Relaxed crystal structures

RbC3O3 (C2/m), relaxed in r2SCAN+rVV10:
{"group": "C2/m", "cell": {"a": 12.383, "b": 8.363, "c": 3.645, "beta": 98.84}, "sites": [["Rb", "4i", 0.1618, 0, 0.5871], ["C", "4g", 0, 0.3226, 0], ["C", "8j", 0.0899, 0.4115, 0.8698], ["O", "4g", 0, 0.174, 0], ["O", "8j", 0.1658, 0.3389, 0.7579]]}

SrC4O4 (I4/mcm), relaxed in r2SCAN+rVV10:
{"group": "I4/mcm", "cell": {"a": 6.024, "c": 12.089}, "sites": [["Sr", "4a", 0, 0, 0.25], ["C", "16l", 0.0856, 0.5856, 0.0606], ["O", "16l", 0.187, 0.687, 0.1359]]}

PbC4O4 (I4/mcm), relaxed in r2SCAN+rVV10:
{"group": "I4/mcm", "cell": {"a": 6.079, "c": 12.116}, "sites": [["Pb", "4a", 0, 0, 0.25], ["C", "16l", 0.0848, 0.5848, 0.0604], ["O", "16l", 0.187, 0.687, 0.1346]]}
